Relaxed structures from a DFT study of interstitial Ir in HfO2 (P21/c)

They can include metastable forms and reference structures, such as a clean host or a free molecule. Learned potentials proposed many of the starting structures, and made any amorphous part.

A periodic cell (Hf48IrO96, net moment 1 μB), relaxed in HSE06:
145
Lattice="-4.2489 10.3633 -5.2169 4.2489 10.3633 5.2169 11.0918 -5.1816 -5.2374" pbc="T T T"
Hf 7.747 5.402 -8.928
O 6.173 6.523 -7.963
O 6.656 9.032 -7.751
O 6.653 3.853 -7.748
O 8.466 0.862 -7.03
O 3.362 6.041 -7.026
O 8.468 6.043 -7.033
O 8.465 11.233 -7.048
Hf 5.098 4.977 -6.766
Hf 5.085 10.146 -6.768
Hf 7.282 2.372 -6.331
Hf 2.185 7.548 -6.305
Hf 7.31 7.568 -6.328
O 9.035 -1.74 -6.063
O 8.986 3.444 -6.055
O 3.915 8.623 -6.054
O 9.013 8.653 -6.054
O 3.949 3.474 -6.023
O -1.198 8.64 -6.031
O 5.735 6.439 -5.354
O 5.75 11.621 -5.367
O 10.852 11.65 -5.367
O 10.851 -3.916 -5.35
O 5.724 1.248 -5.341
O 10.848 1.238 -5.344
O 0.613 6.441 -5.324
O 10.727 6.445 -5.314
O 0.621 11.607 -5.308
O 6.222 9.114 -5.157
O 6.239 3.934 -5.121
O 1.112 9.111 -5.095
O 8.009 1.712 -4.434
O 2.928 6.901 -4.413
O 8.011 6.939 -4.407
O -2.176 12.089 -4.404
O 2.939 12.063 -4.422
O 8.065 12.1 -4.447
Hf 9.768 -2.372 -4.156
Hf 4.666 7.958 -4.176
Hf 9.782 13.181 -4.165
Hf 4.675 2.813 -4.128
Hf 9.714 2.772 -4.148
Hf -0.464 7.991 -4.131
Hf 9.756 8 -4.144
Hf -0.454 13.163 -4.119
Hf 4.65 13.161 -4.136
Hf 6.92 10.58 -3.762
Hf 6.859 0.202 -3.701
Hf 11.986 0.221 -3.728
Hf 1.75 5.384 -3.693
Hf 6.874 5.395 -3.709
Hf 1.764 10.57 -3.688
Hf 11.995 10.594 -3.714
Hf 6.87 15.762 -3.698
Hf 11.767 5.37 -3.634
O 3.519 9.5 -3.455
O 8.594 -0.859 -3.444
O 3.483 4.318 -3.42
O 8.593 4.322 -3.424
O -1.618 9.508 -3.41
O 8.622 9.525 -3.447
O 3.473 14.656 -3.397
O 8.593 14.679 -3.438
O 5.369 11.68 -2.786
O 5.307 1.328 -2.713
O 10.416 1.33 -2.747
O 0.198 6.541 -2.713
O 5.292 6.499 -2.732
O 10.304 6.55 -2.672
O 0.227 11.688 -2.672
O 10.418 11.709 -2.747
O 5.298 16.872 -2.71
O 5.888 8.969 -2.579
O 5.782 -1.343 -2.497
O 0.671 3.84 -2.5
O 5.79 3.836 -2.5
O 10.847 3.837 -2.478
O 10.913 9.041 -2.515
O 0.699 9.051 -2.47
O 0.661 14.209 -2.488
O 5.782 14.204 -2.496
O 2.499 0.863 -1.814
O 7.614 0.864 -1.816
O 2.466 5.998 -1.781
O 7.583 6.003 -1.794
O 12.655 5.994 -1.771
O 7.632 11.225 -1.835
O 2.658 11.359 -1.837
O 2.49 16.407 -1.796
Hf 4.409 10.124 -1.664
Hf 4.214 -0.214 -1.53
Hf -0.895 4.971 -1.526
Hf 4.214 4.96 -1.529
Hf 9.297 4.961 -1.488
Hf -0.906 10.136 -1.498
Hf 9.34 10.144 -1.537
Hf 4.215 15.318 -1.509
Hf -0.904 15.352 -1.534
Hf 1.334 2.381 -1.09
Hf 6.43 2.36 -1.083
Hf 11.553 2.377 -1.106
Hf 6.459 7.533 -1.097
Hf 1.326 7.553 -1.087
Hf 11.547 7.561 -1.094
Hf 6.502 12.758 -1.103
Hf 1.323 17.937 -1.104
Hf 1.269 12.779 -1.013
O 3.126 8.523 -0.926
O 3.068 3.433 -0.806
O 8.145 3.443 -0.797
O 13.284 3.456 -0.847
O 8.186 8.611 -0.832
O 3.01 13.827 -0.77
O 5.048 11.625 -0.172
O 4.878 6.424 -0.11
O 9.98 6.426 -0.091
O 0.25 3.921 0.106
O 5.359 3.913 0.119
O 10.458 3.918 0.118
O 0.134 9.056 0.141
O 5.436 9.074 0.058
O 10.469 9.099 0.106
Ir 2.696 10.719 0.128
O 0.198 14.343 0.089
O 5.344 14.294 0.108
O 0.247 19.493 0.093
O 2.066 6.947 0.815
O 7.194 6.881 0.801
O 12.286 6.921 0.805
O 7.236 12.097 0.814
O 2.049 17.308 0.805
Hf 3.823 7.986 1.035
Hf 8.902 7.977 1.083
O 1.757 12.416 1.083
Hf 3.747 13.168 1.091
Hf 6.011 5.385 1.528
Hf 6.023 10.591 1.491
O 2.624 4.331 1.783
O 2.56 9.518 1.82
O 7.731 9.493 1.789
O 2.668 14.776 1.781
O 4.445 6.531 2.476
O 4.445 11.706 2.502
O 4.897 9.044 2.678
Hf 3.345 10.176 3.706

A periodic cell (Hf48IrO96, charge +3), relaxed in HSE06:
145
Lattice="-4.2489 10.3633 -5.2169 4.2489 10.3633 5.2169 11.0918 -5.1816 -5.2374" pbc="T T T"
Hf 7.498 5.444 -8.702
O 6.05 6.583 -7.851
O 6.605 3.853 -7.73
O 6.659 9.051 -7.717
O 8.481 0.892 -7.049
O 3.313 5.977 -6.998
O 8.427 6.062 -6.98
O 8.487 11.265 -7.016
Hf 5.02 4.963 -6.682
Hf 5.084 10.157 -6.748
Hf 7.31 2.388 -6.308
Hf 2.224 7.533 -6.315
Hf 7.276 7.614 -6.245
O 9.028 3.481 -6.064
O -1.13 8.629 -6.105
O 3.945 8.602 -6.061
O 9.025 -1.704 -6.043
O 3.893 3.424 -6.022
O 9.02 8.654 -6.024
O 10.783 -3.882 -5.282
O 5.748 1.259 -5.343
O 10.846 1.268 -5.345
O 0.62 6.424 -5.332
O 5.724 6.429 -5.291
O 10.847 6.458 -5.331
O 5.747 11.626 -5.343
O 10.866 11.695 -5.334
O 1.174 9.064 -5.179
Ir -1.692 10.363 -5.22
O 0.187 11.382 -5.232
O 6.208 3.923 -5.118
O 6.203 9.114 -5.1
O 2.788 12.082 -4.48
O 8.063 1.758 -4.438
O 2.932 6.886 -4.417
O 8.03 6.947 -4.378
O 8.005 12.124 -4.381
O -2.254 12.098 -4.335
Hf 4.646 2.794 -4.153
Hf 9.79 2.827 -4.157
Hf 9.733 -2.351 -4.146
Hf -0.394 7.902 -4.144
Hf 4.64 7.971 -4.127
Hf 9.771 8.007 -4.14
Hf 4.644 13.143 -4.142
Hf 9.675 13.108 -4.104
Hf -0.457 13.214 -4.083
Hf 6.937 0.219 -3.778
Hf 11.968 0.231 -3.693
Hf 1.774 5.374 -3.7
Hf 6.875 5.4 -3.698
Hf 12.005 5.407 -3.71
Hf 1.724 10.53 -3.676
Hf 6.845 10.553 -3.68
Hf 11.999 10.595 -3.716
Hf 6.872 15.751 -3.713
O 8.643 -0.795 -3.462
O 3.475 4.29 -3.412
O 8.619 4.333 -3.446
O -1.691 9.499 -3.399
O 3.454 9.488 -3.426
O 8.6 9.538 -3.446
O 3.469 14.643 -3.445
O 8.612 14.707 -3.423
O 5.352 1.329 -2.73
O 10.426 1.369 -2.719
O 0.204 6.509 -2.726
O 5.295 6.508 -2.706
O 10.433 6.521 -2.732
O 0.163 11.715 -2.688
O 5.262 11.684 -2.735
O 10.419 11.698 -2.726
O 5.297 16.857 -2.744
O 5.906 -1.401 -2.61
O 5.786 3.847 -2.518
O 0.66 3.854 -2.498
O 10.943 3.862 -2.509
O 0.632 9.024 -2.525
O 5.772 9.024 -2.512
O 10.91 9.037 -2.538
O 0.672 14.225 -2.507
O 5.779 14.176 -2.525
Hf 4.458 -0.262 -1.758
O 7.593 0.838 -1.821
O 2.556 0.864 -1.824
O 2.493 6.032 -1.803
O 7.605 6.007 -1.798
O 12.751 6.057 -1.818
O 2.476 11.221 -1.817
O 7.586 11.212 -1.798
O 2.525 16.422 -1.841
Hf 9.36 4.992 -1.563
Hf 4.237 15.314 -1.551
Hf -0.91 4.989 -1.523
Hf 4.206 4.95 -1.528
Hf 4.2 10.138 -1.534
Hf 9.33 10.145 -1.546
Hf -0.887 10.186 -1.482
Hf -0.903 15.343 -1.51
Hf 6.53 2.437 -1.14
Hf 11.561 2.402 -1.102
Hf 1.258 2.461 -1.079
Hf 1.332 7.548 -1.079
Hf 6.434 7.538 -1.104
Hf 11.565 7.574 -1.117
Hf 6.416 12.718 -1.087
Hf 1.328 12.751 -1.084
Hf 1.322 17.876 -1.14
O 8.2 3.421 -0.863
O 8.175 8.599 -0.866
O 3.007 3.444 -0.772
O 13.417 3.463 -0.764
O 3.04 8.629 -0.808
O 3.052 13.823 -0.816
O 4.872 6.396 -0.104
O 10.002 6.431 -0.143
O 4.862 11.597 -0.106
O 10.481 9.116 0.048
O 0.678 19.708 0.009
O 5.339 3.85 0.09
O 0.244 3.939 0.109
O 10.458 3.919 0.099
O 0.251 9.129 0.1
O 5.358 9.087 0.088
O 0.242 14.331 0.098
O 5.359 14.277 0.101
O 2.061 6.904 0.81
O 7.185 6.891 0.78
O 12.26 6.944 0.817
O 2.073 12.098 0.801
O 7.177 12.064 0.82
O 2.106 17.283 0.766
Hf 8.929 7.931 1.001
Hf 3.785 7.976 1.078
Hf 3.782 13.178 1.073
Hf 6.016 5.384 1.503
Hf 6.001 10.541 1.476
O 7.779 9.483 1.736
O 2.588 4.305 1.835
O 2.637 9.506 1.811
O 2.62 14.695 1.797
O 4.442 6.502 2.5
O 4.481 11.702 2.518
O 4.95 9.011 2.681
Hf 3.389 10.197 3.669

A periodic cell (Hf48IrO96, charge +4, net moment 1 μB), relaxed in HSE06:
145
Lattice="-4.2489 10.3633 -5.2169 4.2489 10.3633 5.2169 11.0918 -5.1816 -5.2374" pbc="T T T"
Hf 7.723 5.393 -8.897
O 6.134 6.521 -7.938
O 6.595 3.863 -7.716
O 6.652 9.022 -7.733
O 3.182 6.056 -7.089
O 8.469 0.837 -7.005
O 8.463 6.035 -7.048
O 8.44 11.186 -7.007
Hf 5.096 10.16 -6.757
Hf 5.056 5.01 -6.736
Hf 7.319 2.399 -6.313
Hf 2.166 7.626 -6.275
Hf 7.278 7.551 -6.314
O 9.088 -1.779 -6.087
O 3.898 3.484 -6.064
O 9.051 3.458 -6.052
O -1.237 8.605 -6.074
O 9.02 8.573 -6.048
O 3.891 8.656 -6.04
O 10.846 -3.939 -5.324
O 5.739 1.284 -5.333
O 10.864 1.255 -5.339
O 0.595 6.423 -5.299
O 5.692 6.447 -5.338
O 10.861 6.406 -5.34
O 0.649 11.638 -5.331
O 5.72 11.63 -5.339
O 10.716 11.54 -5.246
O 6.209 3.957 -5.129
O 1.049 9.123 -5.134
O 6.206 9.108 -5.13
O 8.05 1.791 -4.421
O 2.909 6.924 -4.428
O 8.019 6.905 -4.416
O -2.182 12.047 -4.431
O 2.931 12.112 -4.41
O 7.982 12.142 -4.382
Hf 4.671 2.822 -4.166
Hf 9.792 2.812 -4.154
Hf 9.751 7.964 -4.156
Hf 9.775 -2.365 -4.141
Hf -0.449 7.953 -4.085
Hf 4.643 7.993 -4.149
Hf -0.499 13.137 -4.138
Hf 9.694 13.145 -4.088
Hf 4.644 13.188 -4.146
Hf 6.94 15.722 -3.76
Hf 11.974 0.203 -3.712
Hf 6.937 0.272 -3.713
Hf 1.764 5.389 -3.697
Hf 6.872 5.397 -3.694
Hf 12.014 5.354 -3.733
Hf 11.978 10.511 -3.657
Hf 1.771 10.592 -3.681
Hf 6.85 10.577 -3.718
O 8.63 -0.823 -3.462
O 8.601 9.526 -3.463
O 8.605 14.747 -3.474
O 3.485 4.316 -3.437
O 8.607 4.329 -3.42
O -1.654 9.465 -3.448
O 3.476 9.506 -3.417
O 3.435 14.708 -3.387
O 10.475 6.5 -2.753
O 10.418 1.341 -2.736
O 5.303 1.353 -2.723
O 0.186 6.506 -2.708
O 5.308 6.532 -2.716
O 0.184 11.689 -2.722
O 5.301 11.734 -2.72
O 10.424 11.71 -2.706
O 5.85 -1.275 -2.579
O 4.841 17.148 -2.619
O 0.677 3.811 -2.512
O 10.937 3.842 -2.531
O 5.794 3.856 -2.51
O 0.67 9.013 -2.515
O 5.792 9.039 -2.523
O 10.894 9.017 -2.546
O 0.675 14.192 -2.508
O 5.765 14.286 -2.53
O 2.543 0.837 -1.844
O 7.625 0.895 -1.819
O 2.502 6.039 -1.814
O 12.714 5.98 -1.778
O 7.632 6.081 -1.783
O 2.493 11.229 -1.795
O 7.606 11.237 -1.825
O 2.457 16.444 -1.752
Hf 9.347 4.97 -1.572
Hf 9.341 10.216 -1.595
Hf 4.323 -0.081 -1.53
Hf -0.872 4.968 -1.514
Hf 4.207 4.953 -1.55
Hf -0.893 10.148 -1.538
Hf 4.214 10.156 -1.534
Hf -0.958 15.273 -1.518
Hf 4.24 15.274 -1.472
Hf 11.625 7.582 -1.163
Hf 1.334 2.357 -1.085
Hf 6.477 2.408 -1.094
Hf 11.543 2.365 -1.111
Hf 1.336 7.552 -1.083
Hf 6.428 7.592 -1.146
Hf 1.307 12.723 -1.066
Hf 6.444 12.747 -1.112
Hf 1.044 17.853 -0.866
O 3.047 3.433 -0.822
O 13.306 3.403 -0.826
O 8.16 3.498 -0.801
O 3.069 8.621 -0.803
O 8.2 8.66 -0.833
O 3.017 13.847 -0.777
O 4.929 6.422 -0.097
O 10.023 6.46 -0.129
O 4.868 11.637 -0.112
O 10.603 9.187 -0.006
O 0.258 3.915 0.108
O 5.329 3.907 0.099
O 10.473 3.939 0.073
O 0.287 9.098 0.107
O 5.384 9.122 0.068
O 0.239 14.261 0.101
O 5.359 14.271 0.097
O 0.204 19.448 0.114
O 2.088 6.889 0.809
O 7.215 6.94 0.843
O 12.261 6.96 0.791
O 2.08 12.061 0.832
O 7.21 12.061 0.762
O 2.027 17.248 0.818
Hf 9.183 8.055 0.851
Hf 3.812 7.919 1.043
Hf 3.784 13.161 1.098
Hf 5.905 5.263 1.515
Hf 5.987 10.635 1.458
O 7.77 9.464 1.737
O 2.602 4.287 1.805
O 2.621 14.672 1.811
O 2.797 9.489 1.857
O 4.462 11.622 2.516
O 4.377 6.457 2.565
Ir 7.238 7.773 2.601
O 5.386 8.761 2.605
Hf 3.287 10.187 3.745

A periodic cell (Hf48IrO96, charge +5, net moment 2 μB), relaxed in HSE06:
145
Lattice="-4.2489 10.3633 -5.2169 4.2489 10.3633 5.2169 11.0918 -5.1816 -5.2374" pbc="T T T"
Hf 7.754 5.415 -8.931
O 6.187 6.532 -7.951
O 6.664 9.053 -7.758
O 6.705 3.87 -7.73
O 8.476 11.271 -7.055
O 8.489 0.908 -7.016
O 3.364 6.014 -7.025
O 8.502 6.07 -7.039
Hf 5.122 5.002 -6.788
Hf 5.076 10.151 -6.759
Hf 7.304 2.406 -6.323
Hf 2.189 7.528 -6.322
Hf 7.305 7.587 -6.34
O 3.974 3.426 -6.078
O 3.913 8.616 -6.058
O 9.017 -1.708 -6.025
O 9.197 3.467 -5.971
O -1.203 8.617 -6.023
O 9.023 8.666 -6.05
O 5.75 6.437 -5.363
O 10.846 -3.902 -5.334
O 5.738 1.262 -5.343
O 10.875 1.342 -5.327
O 0.627 6.39 -5.316
O 10.772 6.504 -5.274
O 0.609 11.588 -5.319
O 5.75 11.628 -5.336
O 10.844 11.637 -5.343
O 6.23 9.123 -5.17
O 6.219 3.919 -5.118
O 1.111 9.084 -5.127
O 7.983 1.755 -4.383
O 2.939 6.889 -4.436
O 7.998 6.954 -4.395
O 2.922 12.041 -4.36
O -2.181 12.11 -4.418
O 8.068 12.141 -4.449
Hf 4.68 7.921 -4.223
Hf 4.647 13.139 -4.151
Hf -0.477 13.187 -4.155
Hf 9.798 13.2 -4.163
Hf 9.768 -2.347 -4.139
Hf 9.64 2.722 -4.093
Hf 4.653 2.775 -4.138
Hf -0.467 7.966 -4.138
Hf 9.694 8.037 -4.146
Hf 1.732 10.515 -3.761
Hf 6.949 10.601 -3.799
Hf 6.835 0.18 -3.673
Hf 11.992 0.237 -3.716
Hf 1.773 5.385 -3.714
Hf 6.873 5.382 -3.718
Hf 11.96 10.603 -3.679
Hf 6.88 15.757 -3.703
Hf 11.637 5.495 -3.489
O 8.651 9.605 -3.475
O 8.626 14.697 -3.452
O 8.592 -0.832 -3.436
O 3.467 4.274 -3.445
O 8.628 4.35 -3.417
O -1.604 9.52 -3.414
O 3.529 9.477 -3.404
O 3.48 14.637 -3.406
O 5.251 1.311 -2.732
O 10.413 1.343 -2.717
O 0.191 6.494 -2.713
O 5.304 6.488 -2.744
O 0.256 11.716 -2.699
O 5.326 11.679 -2.708
O 10.424 11.745 -2.714
O 5.293 16.856 -2.703
O 10.25 6.604 -2.625
O 5.956 8.94 -2.62
O 5.77 -1.35 -2.51
O 5.781 3.799 -2.53
O 0.674 3.869 -2.511
O 10.88 3.865 -2.537
O 0.698 9.003 -2.533
O 10.901 9.056 -2.5
O 0.639 14.239 -2.509
O 5.793 14.201 -2.527
O 2.469 0.843 -1.81
O 7.579 0.847 -1.793
O 7.554 5.94 -1.769
O 2.538 6.079 -1.839
O 12.677 6.068 -1.84
Hf 4.568 10.049 -1.755
O 7.577 11.195 -1.827
O 2.496 16.373 -1.791
O 2.434 11.15 -1.693
Hf 4.246 4.941 -1.565
Hf -0.884 10.209 -1.57
Hf 4.202 -0.233 -1.531
Hf -0.908 4.978 -1.51
Hf 9.332 10.163 -1.526
Hf 4.214 15.308 -1.529
Hf -0.937 15.377 -1.526
Hf 9.257 4.944 -1.446
Hf 6.565 12.823 -1.151
Hf 6.407 2.345 -1.081
Hf 1.332 2.397 -1.086
Hf 11.559 2.405 -1.094
Hf 1.308 7.495 -1.149
Hf 6.512 7.507 -1.098
Hf 1.192 12.911 -1.084
Hf 1.342 17.903 -1.069
Hf 11.526 7.624 -1.022
O 13.283 3.504 -0.885
O 3.103 8.693 -0.866
O 8.138 3.404 -0.795
O 3.055 3.459 -0.825
O 8.208 8.59 -0.85
O 2.999 13.763 -0.782
O 4.876 6.414 -0.119
O 9.976 6.422 -0.074
O 5.433 9.041 0.029
O 0.744 9.412 -0.011
Ir 2.557 10.363 -0.004
O 4.371 11.314 0.004
O 5.362 3.908 0.098
O 10.456 3.917 0.091
O 0.238 3.973 0.093
O 10.455 9.108 0.118
O 5.33 14.203 0.082
O 0.237 14.313 0.113
O 0.256 19.502 0.096
O 7.009 12.078 0.727
O 7.183 6.879 0.806
O 12.292 6.929 0.814
O 2.115 6.964 0.776
O 2.059 17.268 0.818
O 2.011 12.034 0.859
Hf 3.922 7.815 1.077
Hf 8.9 7.958 1.096
Hf 3.806 13.231 1.142
Hf 6.05 5.349 1.519
Hf 5.998 10.518 1.563
O 2.68 9.578 1.687
O 2.618 4.354 1.784
O 7.704 9.475 1.795
O 2.576 14.647 1.833
O 4.474 6.488 2.502
O 4.416 11.723 2.526
O 4.858 9.011 2.692
Hf 3.382 10.212 3.754

A periodic cell (Hf48IrO96, charge -1), relaxed in HSE06:
145
Lattice="-4.2489 10.3633 -5.2169 4.2489 10.3633 5.2169 11.0918 -5.1816 -5.2374" pbc="T T T"
Hf 7.613 5.384 -8.898
O 6.112 6.542 -7.929
O 6.595 3.853 -7.707
O 6.663 9.041 -7.738
O 8.491 0.901 -7.054
O 3.357 6.006 -7.05
O 8.465 6.044 -7.038
O 8.453 11.241 -7.017
Hf 5.086 10.14 -6.757
Hf 5.061 4.965 -6.733
Hf 7.308 2.389 -6.308
Hf 2.211 7.549 -6.343
Hf 7.309 7.56 -6.321
O -1.056 8.381 -6.264
O 9.022 -1.71 -6.056
O 3.977 8.584 -6.076
O 9.038 8.637 -6.051
O 3.908 3.45 -6.027
O 8.999 3.505 -5.981
O 10.818 -3.931 -5.361
O 10.839 1.285 -5.351
O 5.744 1.257 -5.349
O 0.668 6.405 -5.344
O 5.757 6.423 -5.334
O 10.842 6.434 -5.311
O 0.553 11.643 -5.337
O 5.724 11.609 -5.338
O 10.844 11.623 -5.341
O 1.34 9.027 -5.185
O 6.211 3.918 -5.095
O 6.236 9.106 -5.12
O 8.048 1.724 -4.428
O 2.984 6.851 -4.445
O 8.046 6.912 -4.419
Ir -0.987 10.621 -4.395
O 2.902 12.063 -4.426
O 8.028 12.09 -4.423
O -2.402 12.367 -4.277
Hf 9.768 -2.359 -4.161
Hf -0.398 8.02 -4.239
Hf 9.749 13.16 -4.155
Hf 4.652 2.794 -4.131
Hf 9.761 2.824 -4.142
Hf 4.654 7.98 -4.15
Hf 9.774 7.987 -4.148
Hf 4.626 13.145 -4.141
Hf -0.478 13.269 -4.06
Hf 6.872 0.211 -3.715
Hf 11.966 0.241 -3.709
Hf 1.773 5.4 -3.703
Hf 6.87 5.398 -3.699
Hf 11.979 5.402 -3.706
Hf 1.706 10.534 -3.668
Hf 6.868 10.57 -3.705
Hf 12.008 10.607 -3.725
Hf 6.872 15.754 -3.717
O 8.605 -0.852 -3.444
O 3.481 4.289 -3.399
O 8.584 4.319 -3.406
O 3.475 9.464 -3.415
O 8.602 9.508 -3.442
O 3.483 14.671 -3.44
O 8.59 14.679 -3.445
O -1.875 9.24 -3.27
O 5.318 1.323 -2.73
O 10.407 1.347 -2.732
O 0.222 6.526 -2.735
O 5.308 6.513 -2.725
O 10.409 6.521 -2.723
O 5.301 11.687 -2.731
O 10.428 11.705 -2.74
O 5.299 16.863 -2.747
O 5.815 -1.362 -2.572
O 0.298 11.853 -2.587
O 0.68 3.847 -2.49
O 5.79 3.839 -2.488
O 10.894 3.856 -2.508
O 0.687 9.02 -2.451
O 5.801 9.022 -2.513
O 10.908 9.032 -2.523
O 5.784 14.196 -2.512
O 0.666 14.285 -2.477
O 2.514 0.915 -1.864
O 7.61 0.851 -1.813
O 2.514 6.049 -1.805
O 7.604 6.042 -1.799
O 12.717 6.043 -1.814
O 2.521 11.217 -1.782
O 7.616 11.228 -1.82
O 2.466 16.322 -1.804
Hf 4.208 -0.28 -1.575
Hf -0.887 4.991 -1.536
Hf 4.225 4.961 -1.521
Hf 9.323 4.966 -1.527
Hf 4.212 10.141 -1.538
Hf 9.341 10.148 -1.549
Hf -0.89 10.151 -1.524
Hf 4.233 15.328 -1.536
Hf -0.901 15.363 -1.499
Hf 1.324 2.395 -1.077
Hf 6.435 2.358 -1.082
Hf 11.533 2.382 -1.095
Hf 1.328 7.552 -1.087
Hf 6.435 7.562 -1.092
Hf 11.556 7.565 -1.106
Hf 6.438 12.733 -1.096
Hf 1.352 17.904 -1.115
Hf 1.352 12.769 -1.046
O 8.148 3.436 -0.825
O 3.046 3.468 -0.777
O 13.25 3.458 -0.829
O 3.054 8.627 -0.807
O 8.171 8.626 -0.841
O 3.09 13.805 -0.811
O 4.869 6.438 -0.112
O 9.987 6.438 -0.128
O 4.877 11.615 -0.113
O 5.356 3.929 0.123
O 10.443 3.918 0.1
O 0.211 3.978 0.093
O 0.238 9.116 0.121
O 5.356 9.103 0.098
O 10.473 9.114 0.072
O 0.25 14.298 0.123
O 5.374 14.276 0.116
O 0.208 19.452 0.101
O 2.096 17.252 0.745
O 2.054 6.927 0.819
O 7.177 6.917 0.806
O 12.287 6.922 0.791
O 2.072 12.096 0.831
O 7.188 12.083 0.778
Hf 3.787 7.996 1.081
Hf 8.906 7.985 1.06
Hf 3.803 13.171 1.094
Hf 6.012 5.399 1.523
Hf 6.001 10.59 1.506
O 7.731 9.515 1.736
O 2.631 4.426 1.812
O 2.615 9.502 1.799
O 2.628 14.688 1.796
O 4.445 6.553 2.503
O 4.428 11.702 2.498
O 4.936 9.049 2.716
Hf 3.352 10.141 3.691

A periodic cell (Hf48IrO96, charge +4, net moment 1 μB), relaxed in HSE06:
145
Lattice="-4.2489 10.3633 -5.2169 4.2489 10.3633 5.2169 11.0918 -5.1816 -5.2374" pbc="T T T"
Hf 7.756 5.409 -8.93
O 6.187 6.525 -7.951
O 6.663 9.043 -7.757
O 6.7 3.865 -7.729
O 8.479 11.261 -7.051
O 8.488 0.904 -7.018
O 3.361 6.012 -7.022
O 8.503 6.062 -7.038
Hf 5.118 4.999 -6.785
Hf 5.079 10.147 -6.762
Hf 7.307 2.403 -6.323
Hf 2.188 7.534 -6.323
Hf 7.312 7.58 -6.337
O 3.965 3.426 -6.079
O 3.92 8.609 -6.07
O 9.017 -1.708 -6.024
O 9.183 3.463 -5.975
O -1.206 8.624 -6.024
O 9.027 8.659 -6.046
O 5.753 6.435 -5.362
O 10.846 -3.907 -5.335
O 5.742 1.263 -5.344
O 10.868 1.335 -5.33
O 0.625 6.394 -5.32
O 10.787 6.489 -5.277
O 0.612 11.594 -5.322
O 5.749 11.624 -5.34
O 10.846 11.631 -5.344
O 6.232 9.119 -5.171
O 6.215 3.919 -5.119
O 1.111 9.089 -5.129
O 7.992 1.755 -4.384
O 2.939 6.889 -4.439
O 8.008 6.946 -4.398
O -2.178 12.102 -4.418
O 2.925 12.054 -4.379
O 8.066 12.13 -4.445
Hf 4.68 7.929 -4.218
Hf -0.473 13.182 -4.152
Hf 4.648 13.15 -4.154
Hf 9.793 13.194 -4.161
Hf 9.769 -2.352 -4.141
Hf 9.652 2.731 -4.097
Hf 4.649 2.778 -4.14
Hf -0.464 7.972 -4.14
Hf 9.719 8.019 -4.145
Hf 6.944 10.589 -3.788
Hf 6.838 0.183 -3.678
Hf 11.996 0.233 -3.715
Hf 1.772 5.387 -3.715
Hf 6.871 5.386 -3.716
Hf 1.742 10.529 -3.749
Hf 11.964 10.597 -3.688
Hf 6.878 15.761 -3.701
Hf 11.703 5.454 -3.488
O 8.648 9.581 -3.47
O 8.595 -0.831 -3.441
O 3.468 4.278 -3.445
O 8.615 4.344 -3.42
O -1.608 9.511 -3.41
O 3.523 9.475 -3.443
O 3.478 14.647 -3.412
O 8.623 14.696 -3.449
O 5.257 1.316 -2.734
O 10.416 1.337 -2.722
O 0.19 6.497 -2.716
O 5.3 6.494 -2.744
O 0.245 11.709 -2.699
O 5.347 11.689 -2.723
O 10.426 11.738 -2.718
O 5.294 16.865 -2.706
O 10.282 6.587 -2.631
O 5.923 8.958 -2.616
O 5.77 -1.344 -2.512
O 5.779 3.807 -2.528
O 0.675 3.866 -2.51
O 10.859 3.856 -2.523
O 0.7 9.007 -2.536
O 10.906 9.051 -2.502
O 0.651 14.228 -2.506
O 5.789 14.208 -2.524
O 7.583 0.849 -1.797
O 2.473 0.852 -1.816
O 7.557 5.963 -1.776
O 2.532 6.073 -1.842
O 12.683 6.07 -1.803
Hf 4.503 10.091 -1.758
O 2.535 11.194 -1.764
O 7.591 11.201 -1.827
O 2.495 16.386 -1.8
Hf 4.241 4.948 -1.558
Hf -0.871 10.201 -1.558
Hf 4.201 -0.228 -1.534
Hf -0.907 4.976 -1.511
Hf 9.261 4.956 -1.458
Hf 9.334 10.159 -1.53
Hf 4.21 15.312 -1.531
Hf -0.923 15.362 -1.524
Hf 1.329 2.391 -1.086
Hf 6.412 2.35 -1.085
Hf 11.558 2.395 -1.093
Hf 1.308 7.499 -1.144
Hf 6.487 7.526 -1.101
Hf 6.553 12.814 -1.149
Hf 1.225 12.866 -1.091
Hf 1.338 17.907 -1.074
Hf 11.526 7.616 -1.028
O 13.28 3.491 -0.867
O 3.093 8.671 -0.868
O 8.14 3.415 -0.801
O 3.052 3.461 -0.821
O 8.197 8.599 -0.848
O 3.003 13.789 -0.78
O 4.867 6.425 -0.117
O 9.973 6.426 -0.075
O 5.419 9.056 0.031
O 0.711 9.377 -0.009
Ir 2.557 10.363 -0.004
O 4.403 11.349 0
O 5.36 3.914 0.098
O 10.457 3.921 0.094
O 0.24 3.969 0.094
O 10.453 9.11 0.116
O 5.338 14.21 0.083
O 0.247 14.301 0.108
O 0.253 19.495 0.096
O 7.023 12.082 0.729
O 2.11 6.938 0.771
O 7.179 6.886 0.8
O 12.286 6.936 0.824
O 2.062 17.265 0.812
O 2.021 12.055 0.859
Hf 3.889 7.861 1.082
Hf 8.893 7.965 1.091
Hf 3.806 13.227 1.135
Hf 6.037 5.364 1.516
Hf 5.984 10.525 1.55
O 2.619 4.34 1.792
O 2.578 9.532 1.755
O 7.702 9.482 1.791
O 2.582 14.653 1.833
O 4.463 6.499 2.497
O 4.414 11.72 2.527
O 4.869 9.018 2.69
Hf 3.372 10.197 3.74
